Relaxed structures from a DFT study of the ligand transfer F* + SiCl4 → Cl* + SiFCl3, which hands Cl to a top Si atom (originally bonded to 3 O and 1 F) on α-cristobalite SiO2(101) with 4.9 F per nm²

They can include metastable forms and reference structures, such as a clean host or a free molecule. Learned potentials proposed many of the starting structures, and made any amorphous part.

A slab (Cl4F8H8O56Si33), relaxed in r2SCAN+rVV10 with the first 40 atoms held:
109
Lattice="12.8567 0 0 -2.0524 12.6918 0 0 0 25" pbc="T T F"
H 7.08 2.814 6
H 3.353 5.987 6
H -0.375 9.16 6
H 8.755 12.333 6
H 1.73 0.184 6.474
H 10.859 3.357 6.474
H 7.132 6.53 6.474
H 3.405 9.703 6.474
O 5.86 1.102 7.332
O 2.133 4.275 7.332
O 11.262 7.448 7.332
O 7.535 10.621 7.332
Si 6.589 2.542 7.355
Si 2.862 5.715 7.355
Si -0.866 8.888 7.355
Si 8.264 12.061 7.355
Si 2.254 0.295 7.843
O 9.267 0.518 7.774
Si 11.383 3.467 7.843
O 5.539 3.691 7.774
Si 7.656 6.64 7.843
O 1.812 6.864 7.774
Si 3.929 9.813 7.843
O 10.941 10.037 7.774
O 0 2.816 7.898
O 9.129 5.989 7.898
O 5.402 9.162 7.898
O 1.675 12.335 7.898
Si 5.232 0.017 8.345
O 2.383 1.84 8.29
Si 1.505 3.19 8.345
O 11.512 5.013 8.29
Si 10.634 6.363 8.345
O 7.785 8.186 8.29
Si 6.907 9.536 8.345
O 4.058 11.358 8.29
O 7.806 2.577 8.414
O 4.078 5.75 8.414
O 0.351 8.923 8.414
O 9.481 12.096 8.414
Si 9.104 1.719 8.844
Si 5.377 4.892 8.845
Si 1.649 8.065 8.845
Si 10.779 11.237 8.845
O 10.407 2.674 8.866
O 6.68 5.847 8.865
O 2.953 9.02 8.865
O -0.774 12.193 8.866
O 5.258 0.647 9.833
O 1.534 3.818 9.834
O 10.667 6.995 9.832
O 6.937 10.164 9.834
O 8.901 1.123 10.329
O 5.182 4.295 10.33
O 1.447 7.473 10.33
O 10.576 10.643 10.33
Si 4.702 0.372 11.323
O 0.231 2.11 11.317
Si 0.978 3.543 11.323
O 9.364 5.284 11.305
Si 10.107 6.718 11.319
O 5.634 8.457 11.318
Si 6.379 9.891 11.323
O 1.91 11.627 11.316
O 3.652 1.523 11.738
O -0.065 4.703 11.731
O 9.063 7.877 11.728
O 5.339 11.052 11.731
Si 9.511 1.277 11.819
Si 5.786 4.45 11.823
Si 2.055 7.628 11.821
Si -1.673 10.796 11.822
O 10.979 0.613 11.89
O 7.259 3.795 11.902
O 3.524 6.968 11.892
O -0.203 10.135 11.892
O 9.662 2.833 12.227
O 5.924 6.006 12.23
O 2.2 9.181 12.239
O -1.527 12.351 12.236
Si 12.487 0.992 12.308
Si 8.771 4.167 12.302
Si 5.033 7.34 12.311
Si 1.305 10.513 12.309
O 5.917 0.41 12.383
O 2.19 3.578 12.386
O 11.314 6.75 12.388
O 7.592 9.927 12.387
O 8.523 0.512 12.833
Si 3.496 2.732 12.799
O 4.805 3.663 12.823
Si -0.232 5.907 12.794
O 1.063 6.858 12.829
Si 8.898 9.079 12.794
O 10.198 10.024 12.833
Si 5.171 12.257 12.794
F 12.524 1.557 13.774
F 8.836 4.737 13.767
F 5.085 7.914 13.774
F 1.342 11.082 13.774
F 3.296 2.148 14.239
F -0.427 5.318 14.232
F 8.693 8.484 14.229
F 4.966 11.668 14.231
Cl 3.064 5.564 15.083
Cl 6.318 5.173 15.595
Si 4.525 5.451 16.49
Cl 4.557 7.174 17.539
Cl 4.132 3.894 17.713

A slab (Cl4F8H8O56Si33), relaxed in r2SCAN+rVV10 with the first 40 atoms held:
109
Lattice="12.8567 0 0 -2.0524 12.6918 0 0 0 25" pbc="T T F"
H 7.08 2.814 6
H 3.353 5.987 6
H -0.375 9.16 6
H 8.755 12.333 6
H 1.73 0.184 6.474
H 10.859 3.357 6.474
H 7.132 6.53 6.474
H 3.405 9.703 6.474
O 5.86 1.102 7.332
O 2.133 4.275 7.332
O 11.262 7.448 7.332
O 7.535 10.621 7.332
Si 6.589 2.542 7.355
Si 2.862 5.715 7.355
Si -0.866 8.888 7.355
Si 8.264 12.061 7.355
Si 2.254 0.295 7.843
O 9.267 0.518 7.774
Si 11.383 3.467 7.843
O 5.539 3.691 7.774
Si 7.656 6.64 7.843
O 1.812 6.864 7.774
Si 3.929 9.813 7.843
O 10.941 10.037 7.774
O 0 2.816 7.898
O 9.129 5.989 7.898
O 5.402 9.162 7.898
O 1.675 12.335 7.898
Si 5.232 0.017 8.345
O 2.383 1.84 8.29
Si 1.505 3.19 8.345
O 11.512 5.013 8.29
Si 10.634 6.363 8.345
O 7.785 8.186 8.29
Si 6.907 9.536 8.345
O 4.058 11.358 8.29
O 7.806 2.577 8.414
O 4.078 5.75 8.414
O 0.351 8.923 8.414
O 9.481 12.096 8.414
Si 9.104 1.719 8.845
Si 5.376 4.892 8.845
Si 1.649 8.065 8.845
Si 10.779 11.238 8.845
O 10.407 2.674 8.866
O 6.68 5.847 8.865
O 2.953 9.02 8.865
O -0.775 12.193 8.865
O 5.265 0.648 9.832
O 1.53 3.819 9.834
O 10.666 6.993 9.833
O 6.935 10.162 9.835
O 8.902 1.124 10.33
O 5.175 4.3 10.331
O 1.453 7.471 10.33
O 10.579 10.644 10.331
Si 4.704 0.375 11.319
O 0.227 2.119 11.326
Si 0.979 3.55 11.326
O 9.365 5.288 11.317
Si 10.108 6.723 11.322
O 5.634 8.456 11.324
Si 6.379 9.891 11.324
O 1.906 11.633 11.311
O 3.659 1.532 11.724
O -0.058 4.714 11.74
O 9.065 7.884 11.726
O 5.337 11.053 11.731
Si 9.51 1.28 11.82
Si 5.787 4.45 11.82
Si 2.057 7.632 11.822
Si -1.671 10.801 11.821
O 10.979 0.616 11.893
O 7.258 3.793 11.884
O 3.523 6.964 11.905
O -0.201 10.139 11.895
O 9.66 2.835 12.231
O 5.926 6.004 12.24
O 2.208 9.187 12.228
O -1.525 12.356 12.232
Si 12.486 0.995 12.311
Si 8.765 4.168 12.306
Si 5.034 7.338 12.316
Si 1.309 10.517 12.306
O 5.915 0.41 12.385
O 2.196 3.582 12.383
O 11.318 6.76 12.387
O 7.592 9.931 12.387
O 8.522 0.513 12.833
Si 3.502 2.735 12.792
O 4.81 3.666 12.828
Si -0.229 5.92 12.8
O 1.061 6.876 12.834
Si 8.9 9.085 12.794
O 10.199 10.033 12.834
Si 5.171 12.257 12.795
F 12.52 1.551 13.781
F 8.802 4.73 13.773
F 5.078 7.906 13.781
F 1.35 11.084 13.771
F 3.299 2.132 14.224
F -0.435 5.336 14.239
F 8.697 8.49 14.229
F 4.966 11.668 14.231
Cl 3.053 5.474 15.197
Cl 1.009 3.174 16.402
Si 2.597 4.342 16.824
Cl 4.195 3.206 17.307
Cl 2.152 5.576 18.361

A slab (ClF7H8O56Si32), relaxed in r2SCAN+rVV10 with the first 40 atoms held:
104
Lattice="12.8567 0 0 -2.0524 12.6918 0 0 0 25" pbc="T T F"
H 7.08 2.814 6
H 3.353 5.987 6
H -0.375 9.16 6
H 8.755 12.333 6
H 1.73 0.184 6.474
H 10.859 3.357 6.474
H 7.132 6.53 6.474
H 3.405 9.703 6.474
O 5.86 1.102 7.332
O 2.133 4.275 7.332
O 11.262 7.448 7.332
O 7.535 10.621 7.332
Si 6.589 2.542 7.355
Si 2.862 5.715 7.355
Si -0.866 8.888 7.355
Si 8.264 12.061 7.355
Si 2.254 0.295 7.843
O 9.267 0.518 7.774
Si 11.383 3.467 7.843
O 5.539 3.691 7.774
Si 7.656 6.64 7.843
O 1.812 6.864 7.774
Si 3.929 9.813 7.843
O 10.941 10.037 7.774
O 0 2.816 7.898
O 9.129 5.989 7.898
O 5.402 9.162 7.898
O 1.675 12.335 7.898
Si 5.232 0.017 8.345
O 2.383 1.84 8.29
Si 1.505 3.19 8.345
O 11.512 5.013 8.29
Si 10.634 6.363 8.345
O 7.785 8.186 8.29
Si 6.907 9.536 8.345
O 4.058 11.358 8.29
O 7.806 2.577 8.414
O 4.078 5.75 8.414
O 0.351 8.923 8.414
O 9.481 12.096 8.414
Si 9.104 1.719 8.845
Si 5.376 4.891 8.846
Si 1.649 8.064 8.845
Si 10.779 11.238 8.845
O 10.408 2.674 8.866
O 6.68 5.846 8.865
O 2.952 9.02 8.865
O -0.774 12.193 8.865
O 5.267 0.645 9.832
O 1.533 3.82 9.832
O 10.665 6.992 9.833
O 6.938 10.168 9.832
O 8.901 1.127 10.331
O 5.173 4.299 10.332
O 1.448 7.47 10.331
O 10.579 10.646 10.332
Si 4.715 0.379 11.324
O 0.262 2.109 11.336
Si 0.996 3.548 11.328
O 9.381 5.276 11.319
Si 10.117 6.714 11.324
O 5.648 8.45 11.31
Si 6.386 9.888 11.322
O 1.914 11.639 11.331
O 3.678 1.549 11.72
O -0.053 4.701 11.742
O 9.068 7.867 11.738
O 5.338 11.04 11.739
Si 9.518 1.275 11.819
Si 5.788 4.449 11.821
Si 2.062 7.627 11.819
Si -1.667 10.795 11.822
O 10.992 0.623 11.874
O 7.26 3.791 11.878
O 3.532 6.965 11.886
O -0.195 10.137 11.887
O 9.657 2.827 12.244
O 5.933 6.003 12.238
O 2.208 9.182 12.23
O -1.524 12.347 12.247
Si 12.496 0.992 12.314
Si 8.765 4.163 12.307
Si 5.041 7.338 12.304
Si 1.311 10.513 12.311
O 5.933 0.416 12.38
O 2.22 3.601 12.376
O 11.333 6.757 12.383
O 7.601 9.925 12.382
O 8.542 0.492 12.831
Si 3.508 2.731 12.814
O 4.813 3.676 12.842
Si -0.219 5.91 12.799
O 1.081 6.857 12.836
Si 8.905 9.076 12.797
O 10.208 10.018 12.832
Si 5.18 12.251 12.796
F 12.51 1.55 13.784
F 8.793 4.732 13.772
F 5.078 7.91 13.768
F 1.344 11.064 13.783
F -0.426 5.328 14.238
F 8.696 8.493 14.235
F 4.966 11.672 14.235
Cl 3.222 1.952 14.646
